Relaxed structures from a DFT study of interstitial H in amorphous In-Ga-Zn oxide (In:Ga:Zn = 2:1:1)

They can include metastable forms and reference structures, such as a clean host or a free molecule. Learned potentials proposed many of the starting structures, and made any amorphous part.

A periodic cell (Ga18HIn36O99Zn18, charge +1), relaxed in HSE06:
172
Lattice="13.1901 0 0 0 13.1901 0 0 0 13.1901" pbc="T T T"
O 2.02 1.418 0.061
O 6.487 4.078 0.062
O 13.057 13.021 0.121
In 7.031 2.082 0.232
O 4.44 6.473 0.283
O 1.288 10.341 0.264
O 10.784 1.284 0.368
Ga 9.271 4.861 0.524
O 2.875 4.252 0.594
In 9.842 9.478 0.631
O 9.724 11.453 0.57
In 5.756 11.561 0.626
O 11.088 4.914 0.697
Zn 4.787 4.447 0.893
O 11.879 8.834 0.917
Zn 7.157 7.3 1.003
O 4.84 2.273 1.067
O 0.071 3.192 1.13
O 4.238 10.173 1.14
Ga 1.901 2.881 1.219
O 8.684 3.197 1.25
O 1.987 7.251 1.311
Zn 12.344 1.516 1.611
In 3.92 8.173 1.557
In 0.612 11.826 1.69
O 8.269 5.794 1.867
O 8.551 8.485 1.936
Zn 9.738 1.736 2.026
O 4.496 12.836 2.048
O 7.194 1.022 2.105
O 7.116 11.287 2.176
Ga 5.364 1.2 2.45
O 5.847 7.882 2.498
In 11.915 4.562 2.562
In 7.494 4.046 2.812
Ga 12.079 9.094 2.8
Zn 6.991 9.487 2.838
O 12.246 10.908 2.78
O 9.8 0.006 2.898
O 13.144 0.331 2.916
O 2.441 2.426 2.887
O 5.539 4.645 2.882
Ga 8.053 12.703 2.866
O 11.174 2.687 3.008
O 2.035 11.263 3.019
In 1.673 6.73 3.346
In 9.115 7.02 3.42
Ga 3.613 12.05 3.437
O 0.515 4.951 3.491
O 3.147 8.27 3.511
O 13.186 7.968 3.68
O 10.773 5.843 3.764
In 3.804 3.578 3.937
O 10.55 8.593 3.946
Zn 1.353 1.251 3.998
O 5.221 1.994 4.047
In 5.265 6.519 3.974
In 11.51 12.563 4.002
O 3.371 5.593 4.137
O 8.309 2.969 4.321
O 4.686 10.8 4.285
Zn 10.236 2.716 4.743
O 7.447 9.751 4.709
O 7.559 12.933 4.666
O 2.743 13.155 4.746
O 7.406 6.606 4.774
Zn 1.366 11.513 4.84
Ga 3.707 9.316 4.88
In 11.886 7.145 5.133
Zn 9.387 9.708 5.086
In 6.788 1.922 5.374
In 0.386 4.191 5.449
O 10.351 11.309 5.35
O 10.733 0.909 5.468
O 0.654 2.189 5.511
O 4.753 7.878 5.602
In 6.255 11.438 5.551
O 12.958 12.118 5.594
O 2.347 10.122 5.82
O 3.24 2.987 5.87
O 11.543 3.628 6.002
O 0.406 6.161 6.019
In 6.948 8.395 6.244
In 9.198 12.902 6.194
O 6.039 3.81 6.268
O 5.346 0.105 6.355
Zn 12.294 1.53 6.438
Zn 7.363 5.286 6.464
In 3.385 0.895 6.554
O 10.605 6.448 6.645
O 12.149 8.722 6.784
In 11.911 10.818 6.81
O 8.906 9.041 6.948
O 7.908 1.291 7.014
O 5.601 9.961 6.993
Ga 4.386 3.753 7.095
O 8.822 4.183 7.083
Ga 10.569 4.707 7.131
O 7.716 11.721 7.166
O 6.513 6.806 7.514
In 4.254 7.247 7.522
Zn 0.492 7.473 7.461
Zn 10.34 7.948 7.773
In 2.082 10.51 7.788
O 3.88 5.28 7.991
O 10.458 11.947 8.021
O 2.495 12.719 7.961
In 6.496 0.003 8.079
O 4.294 2.198 8.114
O 2.141 8.285 8.09
O 12.733 1.285 8.273
In 8.241 2.725 8.499
O 0.114 11.019 8.471
In 8.78 10.474 8.558
Zn 0.675 13.073 8.772
O 11.285 4.472 8.871
H 12.584 5.685 8.882
O 9.986 1.718 8.988
O 0.022 6.412 9.087
In 5.353 10.109 9.05
Zn 7.139 7.297 9.326
O 4.601 8.203 9.292
O 10.601 9.351 9.336
O 9.11 7.018 9.426
Ga 10.054 13.133 9.397
O 6.671 1.462 9.573
In 11.863 2.551 9.602
O 7.279 9.349 9.599
O 3.148 10.471 9.564
O 5.454 12.129 9.569
Ga 4.954 2.209 9.82
O 8.087 4.213 9.83
O 8.48 12.252 9.765
Zn 4.201 5.346 9.922
Zn 12.24 10.332 9.912
In 2.621 8.411 10.181
In 3.301 12.486 10.168
In 9.852 5.187 10.36
O 5.091 3.812 10.597
O 5.916 6.435 10.649
Ga 10.032 8.108 10.622
O 1.268 12.94 10.613
O 3.874 1.177 10.824
Ga 12.992 6.758 10.89
O 10.911 0.278 11.008
O 3.105 6.494 11.009
O 11.194 6.764 11.121
In 7.055 12.911 11.122
O 13.154 2.357 11.293
O 0.579 8.404 11.251
O 10.698 3.375 11.369
In 6.852 4.733 11.368
Zn 7.388 9.422 11.625
O 11.991 10.54 11.768
O 8.279 1.391 11.914
Ga 10.044 1.728 11.939
Ga 4.927 7.429 11.924
Ga 0.78 0.839 11.974
O 0.454 5.487 12.022
O 9.194 8.843 12.005
O 3.591 8.879 11.993
O 8.709 5.508 12.143
O 6.765 11.119 12.105
O 3.602 12.018 12.292
In 12.418 3.91 12.551
O 6.386 8.218 12.739
Ga 13.08 9.397 12.726
In 11.186 12.303 12.742
O 5.965 0.338 12.807
In 3.954 0.889 12.884
In 2.311 6.003 12.903
Ga 3.067 10.401 12.917

A periodic cell (Ga18HIn36O99Zn18, charge -1), relaxed in r2SCAN:
172
Lattice="13.1901 0 0 0 13.1901 0 0 0 13.1901" pbc="T T T"
O 6.429 4.085 0.008
O 12.985 12.996 0.024
O 1.969 1.353 0.114
O 4.374 6.484 0.184
In 7.032 2.119 0.265
O 1.322 10.375 0.294
O 10.018 11.537 0.318
O 10.882 1.786 0.373
O 2.812 4.275 0.458
Ga 9.232 4.851 0.567
In 9.874 9.581 0.639
In 5.784 11.556 0.634
O 11.063 4.93 0.694
Zn 4.716 4.483 0.792
Zn 7.194 7.312 0.971
O 11.897 8.867 1.046
O 4.795 2.283 1.066
O 0.083 3.249 1.149
O 4.259 10.15 1.113
Ga 1.9 2.909 1.173
O 8.565 3.259 1.378
O 2.018 7.182 1.405
In 3.957 8.134 1.492
Zn 12.326 1.551 1.614
In 0.624 11.911 1.63
O 8.25 5.856 1.851
O 8.589 8.567 1.858
O 4.5 12.852 2.033
O 7.158 0.974 2.078
Zn 9.732 1.861 2.051
O 7.202 11.251 2.15
Ga 5.356 1.236 2.458
In 11.978 4.549 2.547
O 5.894 7.857 2.481
O 5.334 4.683 2.743
O 9.806 0.046 2.778
O 2.444 2.432 2.848
O 12.347 10.984 2.836
Ga 8.061 12.724 2.845
O 13.17 0.398 2.884
Ga 12.183 9.168 2.893
Zn 7.037 9.45 2.863
In 7.385 4.222 2.997
O 2.03 11.293 2.98
O 11.194 2.704 3.086
In 1.68 6.71 3.411
In 9.269 7.146 3.388
Ga 3.602 12.072 3.419
O 3.298 8.181 3.525
O 0.559 4.914 3.581
O 10.966 5.963 3.674
O 0.137 8.069 3.802
In 3.778 3.6 3.902
In 5.034 6.565 3.928
In 11.481 12.615 3.943
Zn 1.359 1.3 3.986
O 5.292 2.085 4.037
O 10.698 8.721 3.971
O 4.705 10.825 4.229
O 8.291 2.909 4.321
O 3.254 5.566 4.367
O 7.577 12.942 4.648
H 7.553 6.393 4.664
O 7.404 9.79 4.746
O 2.749 13.186 4.72
Zn 10.21 2.748 4.805
O 6.874 5.672 4.779
Zn 1.298 11.579 4.767
Ga 3.743 9.346 4.862
Zn 9.369 9.659 5.069
In 11.941 7.179 5.175
O 10.357 11.286 5.285
O 10.736 0.904 5.433
In 6.817 1.835 5.415
In 0.397 4.171 5.536
In 6.224 11.494 5.532
O 0.755 2.139 5.605
O 4.864 7.962 5.597
O 12.951 12.261 5.613
O 2.331 10.188 5.678
O 3.36 2.967 5.859
O 11.573 3.626 5.995
O 0.366 6.139 6.211
In 9.226 12.848 6.195
O 5.356 0.15 6.379
Zn 12.392 1.296 6.38
In 6.89 8.586 6.41
In 3.334 0.888 6.571
O 10.575 6.459 6.618
Zn 7.297 5.147 6.729
O 6.216 3.467 6.82
O 12.173 8.735 6.785
In 11.924 10.829 6.767
O 7.966 1.167 7.049
O 8.898 4.132 7.019
O 8.913 9.06 6.96
Ga 10.628 4.719 7.135
O 5.465 10.079 7.053
O 7.703 11.634 7.139
Ga 4.41 3.643 7.205
O 6.558 6.823 7.5
In 4.246 7.217 7.476
Zn 0.54 7.568 7.507
In 2.175 10.495 7.677
Zn 10.285 7.899 7.786
O 2.364 8.255 7.792
O 3.929 5.237 7.976
O 10.451 11.96 7.958
O 2.484 12.677 7.964
In 6.529 13.106 8.123
O 4.043 2.134 8.228
O 12.655 1.13 8.268
In 8.144 2.729 8.429
O 0.18 10.924 8.382
In 8.82 10.472 8.588
Zn 0.606 12.923 8.788
O 11.326 4.492 8.854
O 9.942 1.755 8.961
In 5.292 10.079 9.151
O 4.612 8.145 9.308
O 10.605 9.312 9.281
Ga 10.061 13.177 9.31
O 9.101 7.015 9.433
Zn 7.143 7.274 9.352
In 11.865 2.557 9.526
O 0.354 7.868 9.504
O 6.62 1.433 9.59
O 7.274 9.341 9.592
O 3.073 10.416 9.557
O 5.421 12.11 9.628
O 8.046 4.295 9.698
Zn 12.554 9.668 9.666
O 8.465 12.298 9.705
Ga 4.888 2.142 9.851
Zn 4.215 5.306 9.909
In 2.53 8.314 10.069
In 3.26 12.456 10.166
In 9.876 5.147 10.321
O 5.095 3.768 10.561
O 5.928 6.397 10.625
Ga 10.06 8.106 10.617
O 1.212 12.844 10.629
O 10.932 0.227 10.944
O 3.774 1.162 10.876
O 3.09 6.449 10.926
O 11.231 6.752 11.046
Ga 13.034 6.775 10.961
O 13.138 2.3 11.244
In 7.095 12.928 11.154
O 10.66 3.311 11.25
In 6.873 4.69 11.325
Zn 7.407 9.391 11.624
O 12.285 10.086 11.564
O 0.43 5.23 11.745
Ga 4.899 7.427 11.836
Ga 0.782 0.835 11.944
Ga 10.095 1.647 11.947
O 3.597 8.895 11.874
O 8.315 1.368 11.963
O 9.242 8.886 11.99
O 8.737 5.437 12.12
O 0.878 7.851 12.079
O 6.859 11.113 12.133
In 11.508 11.901 12.243
O 3.62 11.991 12.284
In 12.306 3.803 12.542
O 6.37 8.199 12.705
O 5.963 0.343 12.807
In 2.154 6.077 12.825
In 3.935 0.852 12.929
Ga 0.017 9.189 12.937
Ga 3.082 10.364 12.878

A periodic cell (Ga18HIn36O99Zn18, charge -1), relaxed in HSE06:
172
Lattice="13.1901 0 0 0 13.1901 0 0 0 13.1901" pbc="T T T"
O 1.984 1.373 0.087
In 7.028 2.101 0.25
O 4.367 6.5 0.168
O 1.339 10.366 0.311
O 10.857 1.688 0.41
O 2.806 4.282 0.435
O 10.035 11.477 0.36
Ga 9.211 4.844 0.572
In 9.893 9.524 0.645
O 11.046 4.908 0.683
In 5.804 11.553 0.659
Zn 4.712 4.47 0.774
Zn 7.205 7.313 0.997
O 4.793 2.252 1.06
O 0.078 3.264 1.141
O 11.909 8.867 1.056
O 4.283 10.131 1.071
Ga 1.897 2.918 1.155
O 8.533 3.252 1.368
O 2.047 7.176 1.397
In 3.962 8.137 1.496
In 0.622 11.915 1.635
Zn 12.304 1.609 1.675
O 8.244 5.835 1.864
O 8.602 8.548 1.869
O 7.179 0.955 2.061
Zn 9.701 1.845 2.052
O 4.529 12.835 2.058
O 7.206 11.248 2.168
Ga 5.383 1.223 2.447
In 11.937 4.597 2.541
O 5.878 7.85 2.49
O 5.328 4.665 2.718
O 9.811 0.041 2.828
O 2.425 2.458 2.839
O 12.363 10.986 2.838
O 13.162 0.403 2.886
Ga 12.18 9.173 2.901
Zn 7.072 9.434 2.873
Ga 8.07 12.714 2.864
In 7.37 4.222 2.992
O 2.048 11.325 2.963
O 11.158 2.752 3.072
In 1.673 6.723 3.384
Ga 3.609 12.091 3.444
In 9.211 7.145 3.493
O 3.295 8.186 3.521
O 0.514 4.963 3.556
O 10.949 5.99 3.69
O 0.14 8.073 3.799
In 3.787 3.581 3.888
In 5.013 6.549 3.912
Zn 1.357 1.311 3.995
O 5.317 2.083 4.018
O 10.707 8.731 3.981
In 11.501 12.608 3.97
O 8.266 2.923 4.321
O 3.24 5.549 4.305
O 4.7 10.841 4.261
O 2.75 0.01 4.729
H 7.471 6.337 4.671
O 7.416 9.819 4.749
Zn 1.302 11.529 4.748
O 7.575 12.948 4.66
Zn 10.185 2.749 4.793
O 6.796 5.62 4.785
Ga 3.755 9.342 4.859
Zn 9.384 9.673 5.081
In 11.938 7.201 5.175
O 10.354 11.306 5.311
O 10.74 0.916 5.444
In 6.814 1.839 5.422
In 0.369 4.226 5.499
In 6.245 11.486 5.543
O 0.727 2.22 5.565
O 4.856 7.945 5.582
O 12.955 12.186 5.582
O 2.356 10.18 5.693
O 3.401 2.94 5.838
O 11.564 3.615 6.022
O 0.361 6.158 6.204
In 9.234 12.864 6.202
O 5.373 0.138 6.389
Zn 12.326 1.511 6.411
In 6.923 8.547 6.351
In 3.369 0.875 6.569
Zn 7.278 5.125 6.724
O 10.631 6.452 6.656
O 6.21 3.446 6.834
O 12.176 8.755 6.784
In 11.921 10.84 6.78
O 7.973 1.178 7.046
O 8.895 4.136 7.039
O 8.909 9.066 6.971
O 5.528 10.043 7.03
Ga 4.406 3.638 7.201
Ga 10.622 4.717 7.162
O 7.719 11.658 7.15
O 6.569 6.829 7.481
In 4.256 7.225 7.457
Zn 0.538 7.585 7.51
In 2.155 10.506 7.677
Zn 10.274 7.901 7.79
O 2.37 8.257 7.789
O 3.935 5.25 7.941
O 2.494 12.677 7.942
O 10.447 11.959 7.979
In 6.544 13.111 8.123
O 4.029 2.133 8.221
O 12.683 1.201 8.264
In 8.167 2.718 8.437
O 0.179 10.94 8.383
In 8.812 10.47 8.584
Zn 0.626 12.97 8.752
O 11.299 4.461 8.882
O 9.946 1.731 8.984
In 5.309 10.077 9.106
Zn 7.131 7.296 9.338
O 4.626 8.152 9.27
O 10.595 9.307 9.291
Ga 10.046 13.155 9.342
O 9.089 7 9.447
O 0.374 7.892 9.523
O 3.094 10.419 9.522
O 6.625 1.423 9.581
In 11.852 2.546 9.563
O 7.275 9.353 9.605
O 5.43 12.095 9.603
O 8.069 4.255 9.726
Zn 12.548 9.688 9.682
O 8.458 12.277 9.725
Ga 4.898 2.143 9.83
Zn 4.188 5.319 9.89
In 2.56 8.313 10.034
In 3.27 12.452 10.153
In 9.87 5.138 10.346
O 5.107 3.786 10.485
O 5.915 6.412 10.623
Ga 10.052 8.093 10.613
O 1.244 12.896 10.588
O 3.825 1.141 10.867
O 3.051 6.451 10.899
O 10.915 0.203 10.971
O 11.237 6.747 11.019
Ga 13.041 6.789 10.965
In 7.083 12.914 11.159
O 13.12 2.292 11.265
O 10.661 3.298 11.293
In 6.859 4.702 11.298
Zn 7.423 9.405 11.641
O 12.294 10.115 11.582
O 0.43 5.238 11.741
Ga 4.919 7.448 11.848
O 3.603 8.897 11.839
Ga 0.788 0.828 11.94
O 8.312 1.34 11.97
Ga 10.092 1.633 11.975
O 9.256 8.874 11.995
O 8.72 5.423 12.125
O 0.853 7.84 12.115
O 6.856 11.119 12.153
In 11.491 11.905 12.29
O 3.588 11.994 12.266
In 12.324 3.821 12.538
O 6.395 8.189 12.708
O 5.958 0.324 12.813
In 2.16 6.089 12.81
In 3.937 0.839 12.914
Ga 0.022 9.204 12.944
Ga 3.087 10.36 12.862
O 6.395 4.034 13.131
O 13.026 12.951 13.188

A periodic cell (Ga18HIn36O99Zn18, charge -1), relaxed in r2SCAN:
172
Lattice="13.1901 0 0 0 13.1901 0 0 0 13.1901" pbc="T T T"
O 6.446 4.087 0.014
O 12.975 12.944 0.046
O 1.962 1.382 0.099
O 4.381 6.504 0.239
In 7.041 2.125 0.265
O 1.277 10.347 0.321
O 10.959 1.801 0.362
O 9.99 11.451 0.379
O 2.868 4.294 0.491
Ga 9.269 4.889 0.513
In 5.712 11.584 0.608
O 11.097 4.933 0.675
In 9.807 9.496 0.715
Zn 4.774 4.518 0.86
Zn 7.146 7.351 0.958
O 4.76 2.318 1.057
O 11.837 8.816 1.099
O 4.212 10.157 1.114
Ga 1.941 2.928 1.188
O 0.12 3.275 1.165
O 8.639 3.259 1.308
O 1.968 7.154 1.417
In 3.885 8.147 1.55
Zn 12.366 1.58 1.661
O 8.243 5.917 1.709
In 0.558 11.845 1.677
Zn 9.768 1.846 2.035
O 8.527 8.542 2.009
O 4.438 12.848 2
O 7.095 0.997 2.078
O 7.152 11.295 2.115
Ga 5.283 1.233 2.428
In 12.005 4.572 2.549
O 5.83 7.916 2.468
O 9.779 0.034 2.752
Zn 6.949 9.517 2.849
Ga 8.016 12.753 2.849
O 13.142 0.357 2.909
O 2.454 2.482 2.877
O 5.592 4.642 2.893
O 12.269 10.916 2.895
In 7.638 4.145 3.011
Ga 12.053 9.092 2.959
O 1.991 11.296 3.012
O 11.228 2.709 3.065
In 1.686 6.737 3.441
In 9.133 6.938 3.422
Ga 3.579 12.069 3.416
O 3.124 8.31 3.505
O 0.57 4.944 3.639
O 11.01 6.041 3.596
O 0.071 8.066 3.86
In 11.429 12.59 3.943
Zn 1.36 1.319 3.962
In 3.842 3.622 3.95
In 5.302 6.551 3.973
O 10.521 8.605 4.026
O 5.117 1.922 4.073
H 8.779 5.04 4.112
O 8.352 2.562 4.213
O 3.413 5.632 4.221
O 4.679 10.825 4.236
O 2.713 0.001 4.718
O 7.403 9.821 4.713
O 7.558 12.895 4.66
Zn 10.231 2.686 4.788
O 7.33 6.782 4.841
Zn 1.286 11.617 4.801
Ga 3.685 9.353 4.862
Zn 9.328 9.712 5.078
In 11.908 7.134 5.208
In 6.755 1.841 5.334
O 10.34 11.3 5.314
O 10.735 0.871 5.46
O 0.668 2.105 5.57
In 0.356 4.135 5.566
O 4.756 7.945 5.573
In 6.216 11.445 5.559
O 2.309 10.228 5.715
O 12.922 12.261 5.66
O 3.198 3.029 5.89
O 11.493 3.713 5.901
O 6.034 3.839 6.143
In 9.177 12.888 6.213
O 5.304 0.099 6.336
O 0.299 6.098 6.291
In 6.897 8.433 6.252
Zn 12.45 1.081 6.377
Zn 7.363 5.336 6.415
In 3.334 0.927 6.539
O 10.43 6.478 6.564
O 12.13 8.711 6.825
In 11.893 10.808 6.802
O 8.862 9.064 6.948
O 7.85 1.26 7.028
O 8.786 4.152 6.976
O 5.518 9.999 7.026
Ga 4.429 3.76 7.067
Ga 10.532 4.731 7.071
O 7.672 11.72 7.199
O 6.487 6.801 7.529
In 4.245 7.243 7.484
Zn 0.526 7.562 7.538
In 2.153 10.514 7.701
Zn 10.238 7.911 7.786
O 2.341 8.265 7.807
O 3.895 5.256 7.985
O 10.435 11.942 7.954
O 2.487 12.732 7.971
In 6.424 0.002 8.093
O 4.403 2.175 8.07
O 12.694 1.119 8.274
In 8.244 2.72 8.45
O 0.159 10.918 8.416
In 8.765 10.461 8.574
O 11.242 4.444 8.78
Zn 0.617 12.915 8.841
O 9.974 1.671 8.925
In 5.311 10.073 9.104
Zn 7.112 7.278 9.335
O 4.592 8.157 9.326
O 10.568 9.31 9.307
O 9.078 7.014 9.426
Ga 10.085 13.104 9.357
In 11.866 2.54 9.504
O 0.357 7.873 9.541
O 3.086 10.429 9.547
O 6.681 1.423 9.635
O 7.263 9.334 9.623
O 5.424 12.108 9.603
O 8.044 4.254 9.716
Zn 12.522 9.654 9.703
Ga 4.952 2.182 9.825
O 8.539 12.207 9.811
Zn 4.226 5.334 9.908
In 2.527 8.32 10.073
In 3.282 12.455 10.163
In 9.875 5.143 10.287
O 5.095 3.791 10.576
Ga 10.023 8.095 10.636
O 5.918 6.42 10.656
O 1.236 12.817 10.664
O 3.776 1.199 10.783
O 10.967 0.197 10.975
O 3.103 6.461 10.961
O 11.22 6.739 11.009
Ga 13.024 6.759 10.983
In 7.115 12.93 11.15
O 13.134 2.266 11.235
O 10.67 3.292 11.218
In 6.873 4.714 11.333
Zn 7.397 9.421 11.633
O 12.242 10.046 11.607
O 0.437 5.198 11.726
Ga 4.868 7.445 11.87
O 3.541 8.906 11.887
Ga 0.751 0.799 11.971
O 8.357 1.327 12.011
Ga 10.13 1.636 11.958
O 8.755 5.439 12.068
O 0.829 7.813 12.137
O 9.2 8.809 12.052
O 6.826 11.135 12.139
In 11.461 11.857 12.3
O 3.618 12.009 12.291
In 12.318 3.766 12.543
O 6.331 8.255 12.712
O 5.938 0.393 12.766
In 2.148 6.063 12.843
In 3.921 0.916 12.857
Ga 3.036 10.382 12.888
Ga 13.158 9.146 12.99

A periodic cell (Ga18HIn36O99Zn18, charge -1), relaxed in HSE06:
172
Lattice="13.1901 0 0 0 13.1901 0 0 0 13.1901" pbc="T T T"
O 13.011 12.917 0.037
O 1.98 1.399 0.081
O 4.381 6.519 0.237
In 7.044 2.116 0.254
O 1.286 10.342 0.34
O 10.944 1.736 0.38
O 10.016 11.419 0.407
O 2.867 4.3 0.468
Ga 9.261 4.881 0.508
In 5.717 11.583 0.618
O 11.091 4.913 0.666
In 9.818 9.472 0.705
Zn 4.776 4.51 0.846
Zn 7.135 7.357 0.962
O 4.756 2.3 1.052
O 11.836 8.828 1.113
O 4.229 10.136 1.083
Ga 1.948 2.938 1.174
O 0.124 3.282 1.153
O 8.622 3.262 1.308
O 1.996 7.137 1.423
In 3.883 8.146 1.563
Zn 12.361 1.611 1.689
O 8.248 5.917 1.701
In 0.559 11.847 1.688
Zn 9.757 1.837 2.029
O 8.533 8.538 2.001
O 4.46 12.839 2.021
O 7.11 0.99 2.061
O 7.145 11.299 2.122
Ga 5.303 1.23 2.418
In 11.984 4.594 2.54
O 5.821 7.914 2.475
O 9.779 0.028 2.779
O 13.138 0.36 2.913
O 2.45 2.514 2.871
O 5.603 4.641 2.892
Zn 6.966 9.516 2.853
O 12.29 10.916 2.918
Ga 8.018 12.75 2.854
In 7.64 4.147 3.01
Ga 12.052 9.097 2.97
O 2 11.333 3.014
O 11.211 2.737 3.051
In 1.685 6.739 3.432
In 9.125 6.939 3.407
Ga 3.586 12.088 3.436
O 3.107 8.321 3.507
O 0.533 4.976 3.633
O 10.986 6.043 3.605
O 0.057 8.049 3.856
Zn 1.369 1.342 3.967
In 3.855 3.613 3.951
In 5.305 6.544 3.968
O 10.514 8.605 4.023
In 11.434 12.586 3.952
O 5.146 1.929 4.057
H 8.753 5.052 4.117
O 8.335 2.571 4.218
O 3.421 5.625 4.192
O 4.671 10.838 4.261
O 2.719 0.019 4.731
O 7.409 9.819 4.716
O 7.56 12.89 4.663
Zn 10.225 2.679 4.779
O 7.32 6.789 4.831
Zn 1.293 11.623 4.808
Ga 3.679 9.358 4.862
Zn 9.336 9.715 5.095
In 11.894 7.141 5.208
In 6.758 1.849 5.343
O 10.347 11.305 5.327
O 10.735 0.865 5.463
O 0.635 2.158 5.541
In 0.295 4.164 5.546
O 4.742 7.941 5.567
In 6.23 11.444 5.558
O 2.317 10.238 5.73
O 12.921 12.26 5.665
O 3.23 2.991 5.877
O 11.458 3.725 5.904
O 6.026 3.831 6.15
In 6.894 8.429 6.238
In 9.179 12.888 6.203
O 0.271 6.101 6.297
O 5.328 0.094 6.351
Zn 12.455 1.101 6.376
Zn 7.344 5.33 6.421
In 3.371 0.911 6.548
O 10.449 6.481 6.585
O 12.128 8.734 6.817
In 11.895 10.824 6.812
O 7.858 1.261 7.028
O 8.773 4.163 7.007
O 8.847 9.062 6.956
O 5.55 9.995 7.01
Ga 4.42 3.751 7.067
Ga 10.516 4.736 7.086
O 7.69 11.723 7.191
O 6.481 6.812 7.515
In 4.239 7.238 7.466
Zn 0.515 7.575 7.541
In 2.137 10.521 7.706
Zn 10.223 7.915 7.792
O 2.339 8.265 7.803
O 3.892 5.26 7.965
O 10.431 11.934 7.969
O 2.498 12.731 7.962
O 4.39 2.176 8.073
In 6.452 13.176 8.098
O 12.709 1.147 8.273
O 0.159 10.926 8.418
In 8.263 2.706 8.454
In 8.76 10.46 8.57
O 11.221 4.42 8.792
Zn 0.64 12.942 8.835
O 9.977 1.656 8.95
In 5.315 10.071 9.073
Zn 7.094 7.291 9.328
O 4.597 8.16 9.29
O 10.556 9.3 9.316
O 9.06 6.996 9.439
Ga 10.073 13.088 9.373
In 11.861 2.533 9.514
O 3.1 10.431 9.522
O 6.682 1.406 9.626
O 0.376 7.889 9.566
O 7.258 9.346 9.62
O 5.428 12.092 9.583
O 8.064 4.206 9.746
Zn 12.514 9.663 9.718
Ga 4.962 2.176 9.815
O 8.517 12.204 9.802
Zn 4.206 5.334 9.9
In 2.551 8.318 10.043
In 3.299 12.446 10.162
In 9.87 5.128 10.299
O 5.106 3.795 10.53
Ga 10.009 8.077 10.634
O 5.902 6.421 10.653
O 1.268 12.845 10.65
O 3.811 1.18 10.782
O 10.945 0.17 10.993
O 3.088 6.469 10.954
O 11.221 6.731 10.982
Ga 13.025 6.766 10.993
O 13.119 2.252 11.242
O 10.682 3.283 11.242
In 7.117 12.928 11.158
In 6.864 4.721 11.313
Zn 7.399 9.436 11.634
O 12.253 10.071 11.624
O 0.441 5.199 11.719
Ga 4.866 7.452 11.874
O 3.529 8.907 11.86
Ga 0.764 0.797 11.972
O 8.357 1.316 12.016
Ga 10.132 1.627 11.968
O 9.206 8.808 12.049
O 8.747 5.426 12.066
O 0.791 7.791 12.187
O 6.836 11.149 12.158
In 11.463 11.866 12.333
O 3.61 12.006 12.288
In 12.338 3.773 12.534
O 6.339 8.248 12.694
O 5.937 0.387 12.77
In 3.927 0.91 12.848
In 2.15 6.071 12.839
Ga 3.036 10.375 12.88
Ga 13.157 9.16 13.001
O 6.427 4.053 13.159
